Relaxed point defects in Te2Th2O2KCl (P4/nmm)

Each is one defect in a periodic cell, named by the atoms that it adds and removes. Nearby atoms may have rearranged, and its site needn't be the most stable one. Unless it was free, the lattice is the bulk crystal's, which may come from another functional.

Cl in place of one Th atom (Cl17K16O32Te32Th31, charge -2, atomic moments summing to 0.7 μB), loosely relaxed in r2SCAN+rVV10:
128
Lattice="8.2384 8.2384 0 -8.2384 8.2384 0 0 0 23.2834" pbc="T T T"
Te -3.086 5.149 1.037
Te 1.033 5.158 0.98
Te -7.204 9.265 1.046
Te -3.082 9.271 0.978
Te 1.032 9.259 1.012
Te 5.141 9.26 0.98
Te 1.024 13.379 0.979
Te -3.086 13.386 1.054
Th -1.039 7.202 2.499
Th 3.101 7.2 2.507
Th -1.04 11.333 2.506
Th 3.1 11.332 2.489
Th -0.984 3.042 2.611
Th 3.03 3.03 2.637
Th -5.195 7.25 2.609
Th -0.976 15.496 2.633
O 1.015 3.352 3.694
O -4.888 9.25 3.699
O 6.948 9.274 3.704
O 1.039 15.181 3.701
O -1.041 5.195 3.803
O 3.113 5.18 3.819
O -3.048 7.196 3.807
O 1.039 7.221 3.799
O 5.13 7.183 3.839
O -1.028 9.276 3.8
O 3.089 9.262 3.795
O -3.064 11.348 3.823
O 1.025 11.313 3.793
O 5.108 11.337 3.801
O 3.103 13.339 3.799
O -1.055 13.359 3.832
Th -3.088 5.147 5.037
Th 5.135 5.134 5.02
Th 1.031 9.268 5.046
Th 1.012 5.137 5.077
Th -3.108 9.249 5.081
Th 5.16 9.293 5.073
Th 1.054 13.384 5.069
Cl -7.266 9.197 6.292
Te 3.001 3.023 6.612
Te -1.146 3.225 6.695
Te -5.036 7.073 6.705
Te -0.995 7.243 6.674
Te 3.144 7.176 6.687
Te 3.055 11.298 6.67
Te -1.06 11.386 6.688
Te -0.877 15.573 6.688
Cl 1.029 5.157 9.982
Cl 5.16 5.162 9.958
Cl -3.087 9.268 9.974
Cl 5.15 9.268 9.974
Cl 1.027 13.387 9.987
K 3.092 3.095 10.109
Cl -3.09 5.153 10.121
Cl 1.031 9.271 10.057
Cl 1.032 1.036 10.17
K -1.025 3.091 10.201
K -5.154 7.216 10.208
K -1.031 7.211 10.187
K 3.089 7.211 10.2
K 7.218 7.219 10.206
K -1.032 11.327 10.201
K 3.092 11.331 10.183
K 1.025 5.149 13.086
K 5.154 5.154 13.083
K -3.091 9.264 13.083
K 1.033 9.272 13.146
K 5.153 9.277 13.086
K 1.037 13.391 13.09
K 1.036 1.036 13.202
K -3.087 5.153 13.171
Cl 3.1 3.101 13.304
Cl -1.031 3.093 13.425
Cl -5.146 7.208 13.432
Cl -1.026 7.214 13.397
Cl 3.094 7.209 13.396
Cl 7.206 7.207 13.373
Cl -1.031 11.332 13.397
Cl 3.09 11.328 13.393
Te 1.03 1.029 16.611
Te -3.089 5.146 16.602
Te 1.025 5.146 16.585
Te -3.089 9.263 16.584
Te 1.031 9.268 16.595
Te 5.148 9.267 16.584
Te -3.085 13.387 16.582
Te 1.028 13.381 16.586
Th -1.031 3.088 18.172
Th -5.147 7.205 18.172
Th -1.029 7.207 18.167
Th 3.091 7.205 18.163
Th -5.146 11.329 18.173
Th -1.031 11.326 18.164
Th 3.09 11.326 18.167
Th -1.032 15.443 18.171
O 1.03 3.089 19.415
O -1.03 5.15 19.421
O 3.092 5.151 19.419
O -3.086 7.207 19.418
O 1.031 7.208 19.417
O 5.146 7.205 19.415
O -5.147 9.266 19.419
O -1.029 9.267 19.42
O 3.089 9.266 19.42
O 7.207 9.266 19.419
O -3.086 11.328 19.416
O 1.03 11.325 19.417
O 5.147 11.326 19.419
O -1.032 13.382 19.418
O 3.09 13.382 19.421
O 1.03 15.443 19.414
Th -3.089 5.148 20.72
Th 1.031 5.146 20.728
Th 5.149 5.148 20.72
Th -7.208 9.266 20.712
Th -3.091 9.267 20.728
Th 1.03 9.267 20.712
Th 5.151 9.266 20.728
Th 1.03 13.387 20.726
Te -1.028 3.087 22.177
Te 3.087 3.086 22.174
Te -5.152 7.21 22.178
Te -1.028 7.206 22.18
Te 3.089 7.207 22.18
Te -1.034 11.331 22.179
Te 3.093 11.327 22.179
Te -1.028 15.446 22.174

Cl in place of one Th atom (Cl17K16O32Te32Th31, charge -4, atomic moments summing to 0.7 μB), relaxed in r2SCAN+rVV10:
128
Lattice="8.2384 8.2384 0 -8.2384 8.2384 0 0 0 23.2834" pbc="T T T"
Te 1.031 5.158 0.936
Te -3.08 9.267 0.936
Te 5.144 9.268 0.937
Te 1.031 13.375 0.936
Te -3.086 5.146 1.049
Te -7.207 9.269 0.967
Te 1.033 9.265 1.035
Te -3.086 13.385 1.049
Th -1.061 7.174 2.555
Th 3.124 7.174 2.554
Th -1.061 11.357 2.553
Th 3.125 11.358 2.555
Th -0.964 3.026 2.806
Th -5.206 7.268 2.792
Th -5.211 11.264 2.807
Th -0.968 15.506 2.793
O 1.032 3.719 3.622
O -4.53 9.264 3.623
O 6.595 9.264 3.623
O 1.032 14.841 3.621
O 1.032 7.216 3.83
O -1.022 9.266 3.828
O 3.086 9.267 3.828
O 1.032 11.318 3.828
O -1.088 5.235 3.861
O 3.152 5.236 3.859
O -3.005 7.147 3.858
O 5.068 7.147 3.856
O -3.002 11.386 3.857
O 5.067 11.387 3.858
O -1.082 13.302 3.856
O 3.147 13.304 3.857
Cl 1.033 1.048 4.201
Th -3.089 5.149 5.15
Th 1.032 9.269 5.063
Th -3.086 13.387 5.148
Th 1.032 5.215 5.199
Th -3.029 9.265 5.196
Th 5.094 9.266 5.196
Th 1.032 13.328 5.188
Te -1.032 3.089 6.517
Te -5.139 7.207 6.53
Te 7.203 7.209 6.518
Te -5.14 11.323 6.507
Te -0.993 7.25 6.76
Te 3.058 7.253 6.765
Te -0.992 11.286 6.762
Te 3.056 11.288 6.756
K 3.081 3.083 9.926
K 7.212 7.213 9.95
K -1.03 3.082 9.954
Cl 1.027 5.158 10.04
K -5.162 7.214 9.984
Cl 5.147 5.148 10.095
Cl -3.099 5.15 10.113
Cl -3.085 9.263 10.069
Cl 5.135 9.264 10.056
Cl 1.028 13.377 10.086
Cl 1.028 1.028 10.157
K -1.035 7.201 10.214
K 3.088 7.202 10.229
Cl 1.025 9.264 10.206
K -1.038 11.328 10.226
K 3.087 11.323 10.211
Cl 3.093 3.097 13.127
K 1.029 5.146 13.122
K -3.1 9.268 13.14
K 5.152 9.269 13.134
K 1.028 1.036 13.174
Cl -1.039 3.099 13.171
K -3.098 5.156 13.166
K 5.149 5.151 13.16
Cl 7.204 7.208 13.182
K 1.028 9.27 13.237
K 1.029 13.398 13.15
Cl -5.151 7.211 13.352
Cl -1.031 7.209 13.407
Cl 3.089 7.208 13.436
Cl -1.032 11.329 13.432
Cl 3.088 11.329 13.403
Te 1.03 1.033 16.614
Te -3.086 5.144 16.613
Te 1.03 5.143 16.605
Te -3.091 9.27 16.61
Te 1.031 9.27 16.632
Te 5.157 9.269 16.608
Te -3.088 13.385 16.61
Te 1.031 13.389 16.613
Th -1.026 3.088 18.224
Th -5.148 7.208 18.217
Th -1.03 7.205 18.204
Th 3.094 7.205 18.204
Th -5.148 11.326 18.224
Th -1.03 11.328 18.205
Th 3.094 11.328 18.206
Th -1.027 15.446 18.221
O -1.028 1.027 19.439
O 1.032 3.09 19.434
O -1.03 5.158 19.437
O 3.094 5.158 19.437
O -7.206 7.206 19.433
O -3.08 7.204 19.432
O 1.032 7.208 19.436
O 5.144 7.205 19.433
O -5.147 9.265 19.437
O -1.026 9.266 19.441
O 3.09 9.266 19.44
O -3.079 11.33 19.433
O 1.032 11.325 19.438
O 5.143 11.329 19.434
O -1.032 13.379 19.438
O 3.095 13.379 19.437
Th 1.032 9.267 20.747
Th -3.088 5.148 20.76
Th 1.032 5.149 20.772
Th -7.206 9.266 20.779
Th -3.089 9.266 20.769
Th 5.153 9.267 20.77
Th -3.088 13.387 20.761
Th 1.032 13.386 20.77
Te -1.033 3.095 22.179
Te -5.142 7.201 22.182
Te -1.026 7.212 22.2
Te 3.089 7.214 22.201
Te -5.142 11.333 22.177
Te -1.027 11.323 22.199
Te 3.089 11.321 22.199
Te -1.033 15.438 22.182

Te in place of one Cl atom (Cl15K16O32Te33Th32, charge -1), loosely relaxed in r2SCAN+rVV10:
128
Lattice="8.2384 8.2384 0 -8.2384 8.2384 0 0 0 23.2834" pbc="T T T"
Te 1.03 5.126 1.05
Te -3.099 9.267 1.045
Te 1.03 9.268 1.024
Te 5.163 9.269 1.048
Te 1.034 13.4 1.048
Te 1.025 1.039 1.07
Te -3.095 5.146 1.064
Te -3.092 13.382 1.064
Th -1.028 7.208 2.522
Th 3.088 7.208 2.522
Th -1.028 11.326 2.522
Th 3.088 11.325 2.523
Th -1.005 3.062 2.62
Th -5.175 7.235 2.618
Th 7.235 7.234 2.618
Th -5.175 11.299 2.619
O -1.014 5.172 3.796
O 3.074 5.172 3.795
O -3.065 7.222 3.792
O 1.03 7.216 3.803
O 5.125 7.221 3.791
O -1.02 9.267 3.806
O 3.08 9.266 3.806
O -3.065 11.312 3.791
O 1.03 11.317 3.804
O 5.124 11.311 3.793
O -1.014 13.362 3.794
O 3.073 13.362 3.795
O 1.03 3.104 3.883
O -5.133 9.267 3.884
O 7.192 9.267 3.885
O 1.03 15.43 3.881
Th -3.09 5.148 5.055
Th 1.03 5.161 5.099
Th -3.075 9.267 5.1
Th 1.029 9.267 5.087
Th 5.135 9.266 5.1
Th -3.089 13.386 5.056
Th 1.029 13.375 5.099
Th -7.208 9.266 5.439
Te -1.126 3.18 6.628
Te -5.052 7.113 6.63
Te 7.112 7.114 6.633
Te -5.053 11.422 6.632
Te -1.025 7.21 6.664
Te 3.087 7.209 6.667
Te -1.028 11.324 6.666
Te 3.086 11.322 6.665
Te 1.03 1.03 8.537
Cl -3.087 5.153 9.91
Cl 5.149 5.151 9.903
Cl 1.032 9.273 9.892
K -1.02 3.093 10.132
K 3.083 3.095 10.127
Cl 1.03 5.177 10.064
K -5.153 7.212 10.133
Cl -3.08 9.273 10.063
Cl 5.142 9.272 10.065
Cl 1.033 13.368 10.066
K -1.024 15.447 10.128
K -1.037 7.214 10.213
K 3.099 7.212 10.216
K -1.036 11.333 10.216
K 3.1 11.333 10.214
K -3.087 5.153 13.068
K 5.155 5.156 13.065
K 1.033 9.272 13.054
K 1.035 1.036 13.219
Cl 3.092 3.096 13.238
K 1.034 5.173 13.164
K -3.072 9.273 13.165
K 5.14 9.274 13.166
K 1.034 13.372 13.166
Cl -1.022 15.452 13.241
Cl -1.023 3.094 13.255
Cl -5.148 7.213 13.256
Cl -1.026 7.216 13.465
Cl 3.093 7.216 13.477
Cl -1.026 11.329 13.478
Cl 3.092 11.327 13.472
Te 1.03 1.028 16.645
Te -3.092 5.147 16.612
Te 1.03 5.135 16.632
Te -3.1 9.267 16.633
Te 1.028 9.267 16.611
Te 5.159 9.266 16.633
Te -3.091 13.383 16.611
Te 1.028 13.397 16.634
Th -1.034 3.093 18.215
Th 3.093 3.093 18.215
Th -5.145 7.202 18.214
Th -1.029 7.207 18.189
Th 3.087 7.208 18.189
Th -1.029 11.326 18.189
Th 3.087 11.325 18.19
Th -1.035 15.44 18.214
O 1.03 3.091 19.471
O -1.032 5.152 19.462
O 3.092 5.152 19.462
O -3.085 7.204 19.458
O 1.029 7.207 19.456
O 5.144 7.204 19.457
O -5.147 9.267 19.472
O -1.031 9.267 19.458
O 3.089 9.267 19.458
O 7.206 9.266 19.472
O -3.086 11.33 19.458
O 1.029 11.326 19.456
O 5.144 11.329 19.458
O -1.034 13.382 19.462
O 3.092 13.382 19.462
O 1.029 15.442 19.47
Th 1.03 9.267 20.746
Th -3.089 5.147 20.76
Th 1.029 5.148 20.759
Th 5.148 5.148 20.76
Th -7.208 9.266 20.763
Th -3.091 9.267 20.756
Th 5.149 9.267 20.757
Th 1.029 13.386 20.758
Te -1.031 3.086 22.222
Te -5.138 7.2 22.22
Te -1.04 7.213 22.226
Te 3.096 7.207 22.227
Te 7.204 7.206 22.221
Te -5.144 11.328 22.222
Te -1.04 11.323 22.228
Te 3.094 11.333 22.228

Te in place of one K atom (Cl16K15O32Te33Th32, charge +1), relaxed in r2SCAN+rVV10:
128
Lattice="8.2384 8.2384 0 -8.2384 8.2384 0 0 0 23.2834" pbc="T T T"
Te 1.038 9.271 1.023
Te 5.161 9.272 1.049
Te 1.033 1.041 1.052
Te 1.033 5.137 1.055
Te -3.081 5.16 1.055
Te 5.153 5.155 1.054
Te -3.094 9.266 1.051
Te 1.034 13.4 1.053
Th -1.026 7.21 2.514
Th 3.096 7.21 2.513
Th -1.026 11.333 2.513
Th 3.097 11.333 2.514
Th -1.007 3.074 2.565
Th -5.164 7.231 2.565
Th -5.161 11.312 2.566
Th -1.006 15.468 2.565
O 1.034 3.083 3.849
O -1.013 5.164 3.799
O 3.083 5.165 3.798
O -3.072 7.222 3.797
O 1.035 7.217 3.804
O 5.143 7.224 3.797
O -1.019 9.271 3.806
O 3.09 9.271 3.806
O -3.07 11.319 3.795
O 1.035 11.326 3.803
O 5.142 11.319 3.796
O -1.012 13.379 3.799
O 3.083 13.378 3.799
O -1.015 1.032 3.854
O -7.205 7.221 3.851
O -5.154 9.27 3.853
Th -3.083 13.392 5.049
Th -3.085 5.151 5.052
Th 1.035 5.17 5.074
Th -3.066 9.271 5.073
Th 1.036 9.273 5.08
Th 5.137 9.272 5.076
Th 1.036 13.373 5.076
Th -7.204 9.27 5.278
Te -1.083 3.156 6.601
Te -5.081 7.154 6.602
Te 7.152 7.151 6.617
Te -5.082 11.388 6.604
Te -1.019 7.218 6.657
Te 3.092 7.217 6.659
Te -1.021 11.329 6.658
Te 3.094 11.328 6.659
Cl 1.03 1.033 8.423
K -0.966 2.977 9.927
K 2.987 3.001 9.92
K -5.271 7.281 9.928
K 7.299 7.311 9.953
Cl 0.992 9.249 10.008
Cl -3.123 5.124 10.059
Cl 5.14 5.158 10.059
K -1.067 7.185 10.17
K 3.054 7.192 10.172
K -1.066 11.311 10.172
K 3.056 11.306 10.172
Cl 0.997 5.097 10.252
Cl -3.155 9.248 10.252
Cl 5.152 9.25 10.255
Cl 0.999 13.401 10.253
Te 1.004 1.005 12.965
Cl -0.832 2.832 13.071
Cl 2.836 2.839 13.053
K -3.12 5.119 13.094
K 5.125 5.131 13.094
Cl -5.408 7.407 13.072
Cl 7.413 7.415 13.106
K 0.999 9.242 13.114
K 0.997 5.164 13.272
K -3.078 9.237 13.273
K 5.071 9.243 13.274
K 1.001 13.311 13.271
Cl -1.081 7.16 13.421
Cl 3.079 7.16 13.427
Cl -1.084 11.322 13.425
Cl 3.081 11.323 13.436
Te -3.084 5.154 16.62
Te 1.036 9.271 16.632
Te -3.083 13.392 16.622
Te 1.035 5.133 16.651
Te -7.204 9.269 16.69
Te -3.102 9.271 16.652
Te 5.173 9.272 16.654
Te 1.033 13.41 16.65
Th -1.023 3.092 18.241
Th -5.145 7.213 18.241
Th -1.023 7.211 18.212
Th 3.094 7.212 18.212
Th 7.215 7.214 18.241
Th -5.145 11.33 18.242
Th -1.024 11.331 18.212
Th 3.095 11.331 18.212
O -1.033 1.034 19.507
O -3.089 3.096 19.479
O 1.035 3.102 19.504
O -5.14 5.147 19.482
O -1.028 5.157 19.483
O 3.099 5.158 19.483
O -7.203 7.202 19.503
O -3.079 7.208 19.48
O 1.035 7.21 19.477
O 5.149 7.208 19.481
O -5.134 9.272 19.507
O -1.026 9.271 19.479
O 3.096 9.271 19.479
O -3.078 11.335 19.48
O 1.035 11.333 19.476
O -1.028 13.385 19.483
Th -3.084 5.152 20.78
Th 1.035 5.155 20.783
Th -7.202 9.271 20.786
Th -3.081 9.272 20.783
Th 1.035 9.271 20.765
Th 5.153 9.272 20.781
Th -3.084 13.39 20.782
Th 1.036 13.389 20.782
Te -1.022 3.093 22.249
Te 3.098 3.097 22.25
Te -5.137 7.214 22.248
Te 3.1 7.218 22.248
Te 7.211 7.212 22.248
Te -1.02 11.333 22.246
Te 3.099 11.322 22.248
Te -1.031 7.213 22.25

Te in place of one K atom (Cl16K15O32Te33Th32, charge +3), loosely relaxed in r2SCAN+rVV10:
128
Lattice="8.2384 8.2384 0 -8.2384 8.2384 0 0 0 23.2834" pbc="T T T"
Te -3.086 5.144 0.98
Te 1.036 5.154 0.989
Te -7.203 9.256 0.998
Te -3.072 9.276 0.986
Te 1.034 9.269 0.996
Te 5.151 9.265 0.987
Te -3.083 13.389 0.984
Te 1.029 13.386 0.983
Th -1.025 3.091 2.465
Th -5.141 7.208 2.466
Th -1.023 7.209 2.472
Th 3.095 7.21 2.471
Th -5.143 11.329 2.464
Th -1.023 11.328 2.471
Th 3.096 11.328 2.471
Th -1.025 15.448 2.465
O -1.028 1.031 3.749
O 1.036 3.094 3.746
O -7.203 7.205 3.745
O -5.139 9.27 3.748
O -3.083 3.091 3.756
O -5.143 5.15 3.757
O -1.025 5.148 3.757
O 3.096 5.149 3.757
O -3.084 7.208 3.754
O 1.036 7.211 3.759
O 5.155 7.209 3.754
O -1.022 9.269 3.762
O 3.094 9.269 3.762
O -3.084 11.33 3.753
O 1.036 11.327 3.759
O -1.025 13.389 3.755
Th -3.084 5.15 5.016
Th 1.037 5.157 5.016
Th -7.202 9.27 4.986
Th -3.075 9.269 5.016
Th 1.036 9.27 5.035
Th 5.147 9.27 5.016
Th -3.083 13.388 5.016
Th 1.036 13.38 5.016
Te -1.012 3.079 6.581
Te 3.087 3.085 6.579
Te -5.149 7.219 6.574
Te -1.025 7.201 6.609
Te 3.098 7.208 6.606
Te 7.221 7.221 6.572
Te -1.027 11.328 6.606
Te 3.096 11.329 6.603
K 7.173 7.198 9.948
K -1.067 3.062 9.958
K 3.03 3.056 9.959
K -5.205 7.202 9.953
K -1.066 7.197 10.107
K 3.043 7.194 10.118
Cl 0.99 9.25 10.098
K -1.068 11.306 10.121
K 3.045 11.308 10.117
Cl 0.985 13.409 10.145
Cl 0.985 5.09 10.161
Cl -3.172 9.25 10.153
Cl 5.147 9.248 10.152
Cl -3.13 5.137 10.297
Cl 5.103 5.128 10.294
Cl 0.979 1.005 10.984
K 1.012 13.316 13.149
K 1.006 5.209 13.157
K -3.04 9.257 13.152
K 1.014 9.259 13.165
K 5.071 9.252 13.152
K -3.102 5.149 13.26
K 5.121 5.131 13.259
Cl 3.104 11.345 13.43
Cl 3.097 7.175 13.506
Cl -1.069 11.345 13.481
Cl 2.818 2.829 13.643
Cl -1.067 7.182 13.557
Te 1.012 1.019 13.706
Cl -0.796 2.825 13.675
Cl -5.419 7.449 13.666
Cl 7.446 7.45 13.704
Te 1.035 5.136 16.595
Te -3.081 5.156 16.604
Te -7.201 9.272 16.569
Te -3.094 9.271 16.592
Te 1.03 9.268 16.597
Te 5.167 9.271 16.596
Te -3.081 13.388 16.605
Te 1.038 13.403 16.595
Th -1.014 7.219 18.149
Th -1.056 3.125 18.202
Th -5.109 7.176 18.201
Th 3.087 7.22 18.152
Th -1.012 11.323 18.154
Th 3.087 11.323 18.157
Th -5.11 11.363 18.203
Th -1.055 15.416 18.201
O -0.994 1.031 19.382
O -3.086 3.096 19.427
O 1.036 3.06 19.383
O -5.137 5.149 19.431
O -1.028 5.155 19.428
O 3.101 5.155 19.429
O -7.202 7.24 19.382
O -3.078 7.206 19.425
O 1.036 7.205 19.417
O 5.152 7.206 19.425
O -5.172 9.269 19.384
O -1.029 9.27 19.419
O 3.102 9.27 19.422
O -3.078 11.335 19.427
O 1.036 11.336 19.421
O -1.027 13.387 19.43
Th -3.082 5.152 20.749
Th 1.037 5.158 20.718
Th -7.203 9.27 20.726
Th -3.074 9.27 20.719
Th 1.037 9.271 20.712
Th 5.15 9.27 20.72
Th -3.083 13.391 20.749
Th 1.038 13.382 20.719
Te -1.038 3.109 22.171
Te -5.137 7.207 22.173
Te -1.02 7.213 22.188
Te 3.092 7.211 22.189
Te -5.131 11.331 22.175
Te -1.026 11.326 22.192
Te 3.103 11.329 22.194
Te -1.02 15.439 22.174

Te in place of one K atom (Cl16K15O32Te33Th32, charge +2, atomic moments summing to 0.7 μB), relaxed in r2SCAN+rVV10:
128
Lattice="8.2384 8.2384 0 -8.2384 8.2384 0 0 0 23.2834" pbc="T T T"
Te 1.026 1.026 0.977
Te -3.091 5.148 0.977
Te 1.029 5.136 0.975
Te -3.093 9.256 0.974
Te 1.028 9.264 0.979
Te 5.153 9.264 0.975
Te -3.09 13.379 0.976
Te 1.029 13.378 0.978
Th -1.032 3.08 2.431
Th -5.152 7.2 2.445
Th -1.03 7.201 2.432
Th 3.089 7.201 2.431
Th -5.15 11.319 2.432
Th -1.03 11.32 2.433
Th 3.088 11.319 2.432
Th -1.031 15.438 2.444
O 1.029 3.075 3.732
O -1.034 5.135 3.726
O 3.091 5.135 3.726
O -3.094 7.201 3.726
O 1.029 7.201 3.719
O 5.151 7.2 3.726
O -5.153 9.263 3.737
O -1.033 9.268 3.731
O 3.09 9.267 3.731
O 7.21 9.263 3.738
O -3.089 11.319 3.733
O 1.029 11.325 3.74
O 5.147 11.319 3.732
O -1.027 13.375 3.741
O 3.085 13.374 3.74
O 1.028 15.438 3.739
Th -3.096 5.135 4.976
Th 1.029 5.133 4.96
Th -7.209 9.259 4.993
Th -3.092 9.266 4.978
Th 1.028 9.27 4.969
Th 5.15 9.265 4.978
Th -3.085 13.373 4.976
Th 1.029 13.375 4.999
Te -1.026 7.197 6.517
Te 3.081 7.197 6.519
Te -1.031 3.089 6.574
Te 3.089 3.089 6.575
Te -5.14 7.2 6.568
Te 7.199 7.201 6.57
Te -1.033 11.314 6.602
Te 3.093 11.311 6.601
K -1.019 7.226 9.807
K 3.068 7.226 9.807
Cl 1.022 1.061 10.02
K -1.054 3.115 9.996
K 3.102 3.113 9.994
K -5.177 7.203 9.977
K -1.016 15.438 9.98
K -1.063 11.32 10.12
K 3.112 11.32 10.113
Cl 1.024 13.365 10.054
Cl -3.105 9.229 10.293
Cl 5.155 9.23 10.29
Cl -3.062 5.213 10.414
Cl 1.025 5.191 10.425
Cl 5.108 5.211 10.419
Cl 1.025 9.222 10.443
K 1.027 13.319 13.097
Te 1.023 1.076 13.335
Cl -0.808 2.871 13.34
Cl 2.854 2.869 13.33
K -2.936 9.163 13.268
K 4.988 9.162 13.266
Cl -1.113 11.393 13.349
Cl 3.168 11.394 13.335
K -2.996 5.241 13.353
K 5.044 5.235 13.358
K 1.025 5.379 13.361
Cl -5.413 7.474 13.377
Cl 7.462 7.471 13.393
K 1.028 9.274 13.405
Cl -1.023 7.213 14.575
Cl 3.076 7.211 14.577
Te -7.213 9.258 16.603
Te -3.153 9.299 16.636
Te 5.209 9.296 16.633
Te 1.028 13.397 16.589
Te 1.028 5.035 16.665
Te -3.139 5.104 16.652
Te 1.023 9.343 16.688
Te -3.046 13.34 16.656
Th -1.041 7.202 18.044
Th 3.094 7.203 18.044
Th -1.043 3.082 18.221
Th -5.154 7.187 18.202
Th -5.142 11.319 18.222
Th -1.027 11.329 18.2
Th 3.082 11.329 18.199
Th -1.03 15.425 18.201
O -1.04 5.163 19.419
O 3.094 5.162 19.42
O -3.084 7.199 19.412
O 1.027 7.195 19.373
O 5.139 7.2 19.411
O -5.168 9.247 19.446
O -1.044 9.238 19.416
O 3.099 9.238 19.415
O 7.222 9.248 19.444
O 1.027 15.448 19.438
O 1.027 3.055 19.45
O -3.09 11.321 19.459
O 1.028 11.341 19.458
O 5.145 11.321 19.457
O -1.026 13.39 19.456
O 3.081 13.39 19.456
Th -3.079 5.153 20.722
Th 1.026 5.171 20.678
Th 5.133 5.154 20.723
Th -3.076 9.246 20.713
Th 1.028 9.231 20.67
Th 5.13 9.246 20.713
Th 1.028 13.376 20.748
Th -7.212 9.259 20.753
Te -1.029 3.081 22.185
Te -5.142 7.204 22.199
Te -1.032 7.203 22.196
Te 3.082 7.197 22.192
Te 7.197 7.201 22.198
Te -5.15 11.322 22.185
Te -1.031 11.311 22.187
Te 3.083 11.311 22.185

Te in place of one Th atom (Cl16K16O32Te33Th31, charge -2), loosely relaxed in r2SCAN+rVV10:
128
Lattice="8.2384 8.2384 0 -8.2384 8.2384 0 0 0 23.2834" pbc="T T T"
Te -3.095 5.147 1.039
Te 5.142 5.144 1.04
Te 1.023 5.157 0.976
Te -3.082 9.265 0.976
Te 1.023 9.268 1.018
Te 5.135 9.268 0.977
Te 1.029 13.373 0.976
Te 1.024 1.028 1.051
Th -1.046 7.195 2.507
Th 3.096 7.195 2.507
Th -1.046 11.336 2.508
Th 3.095 11.334 2.508
Th -0.991 3.043 2.624
Th 3.039 3.042 2.624
Th -5.2 7.249 2.625
Th 7.248 7.247 2.623
O 1.024 3.361 3.696
O -4.881 9.265 3.698
O 6.93 9.264 3.698
O 1.024 15.169 3.696
O -1.06 5.181 3.82
O 3.109 5.181 3.819
O -3.062 7.181 3.819
O 1.025 7.209 3.796
O 5.112 7.18 3.82
O -1.036 9.265 3.797
O 3.086 9.264 3.797
O -3.062 11.348 3.818
O 1.025 11.32 3.797
O 5.111 11.348 3.819
O -1.06 13.349 3.82
O 3.109 13.348 3.82
Th -3.095 5.146 5.041
Th 5.144 5.145 5.041
Th 1.024 5.141 5.076
Th -3.103 9.264 5.076
Th 1.025 9.265 5.054
Th 5.151 9.263 5.076
Th 1.023 13.388 5.076
Te 1.021 1.022 6.423
Te -1.078 3.131 6.705
Te 3.125 3.128 6.703
Te -5.113 7.156 6.705
Te -1.028 7.217 6.668
Te 3.08 7.208 6.667
Te -1.033 11.314 6.667
Te 3.08 11.317 6.667
Te -1.074 15.395 6.713
Cl 1.031 5.148 9.981
Cl -3.087 5.15 10.006
Cl 5.153 5.152 10.014
Cl -3.093 9.269 9.971
Cl 1.032 9.27 10.033
Cl 5.158 9.269 9.99
Cl 1.031 13.392 9.997
K 3.092 7.211 10.144
K -1.029 11.328 10.145
K -1.021 3.087 10.209
K 3.087 3.087 10.206
K -5.152 7.214 10.205
K -1.028 7.212 10.158
K 3.092 11.328 10.157
K -1.022 15.452 10.235
Cl 1.031 1.031 10.346
K 1.033 5.147 13.091
K -3.086 5.151 13.106
K 5.156 5.155 13.113
K -3.092 9.271 13.086
K 1.033 9.271 13.124
K 5.161 9.27 13.098
K 1.032 13.396 13.103
K 1.036 1.034 13.308
Cl 3.094 7.211 13.332
Cl -1.028 11.33 13.333
Cl -1.034 3.1 13.416
Cl 3.103 3.103 13.406
Cl -5.137 7.203 13.403
Cl -1.028 7.211 13.356
Cl 3.094 11.33 13.352
Cl 7.205 7.204 13.468
Te 1.024 1.025 16.643
Te -3.095 5.146 16.593
Te 1.027 5.148 16.592
Te 5.145 5.144 16.595
Te -3.093 9.266 16.591
Te 1.026 9.267 16.596
Te 5.145 9.269 16.594
Te 1.029 13.385 16.595
Th -1.037 3.091 18.173
Th 3.089 3.09 18.174
Th -5.15 7.202 18.174
Th -1.036 7.204 18.166
Th 3.086 7.204 18.167
Th 7.201 7.201 18.171
Th -1.036 11.326 18.167
Th 3.086 11.326 18.168
O 1.025 3.09 19.422
O -1.037 5.148 19.425
O 3.088 5.148 19.426
O -3.091 7.202 19.421
O 1.025 7.206 19.42
O 5.142 7.202 19.421
O -5.15 9.265 19.425
O -1.033 9.264 19.422
O 3.084 9.264 19.423
O 7.201 9.265 19.424
O -3.091 11.327 19.423
O 1.025 11.323 19.421
O 5.142 11.328 19.422
O -1.037 13.382 19.425
O 3.088 13.382 19.426
O 1.025 15.44 19.421
Th 1.025 1.026 20.72
Th -3.094 5.145 20.733
Th 1.025 5.145 20.733
Th 5.145 5.146 20.733
Th -3.095 9.264 20.733
Th 1.025 9.264 20.717
Th 5.145 9.264 20.732
Th 1.025 13.384 20.733
Te -1.032 3.079 22.176
Te 3.081 3.08 22.176
Te -5.158 7.206 22.176
Te -1.038 7.207 22.179
Te 3.085 7.205 22.179
Te 7.205 7.207 22.177
Te -1.033 11.32 22.18
Te 3.083 11.322 22.178
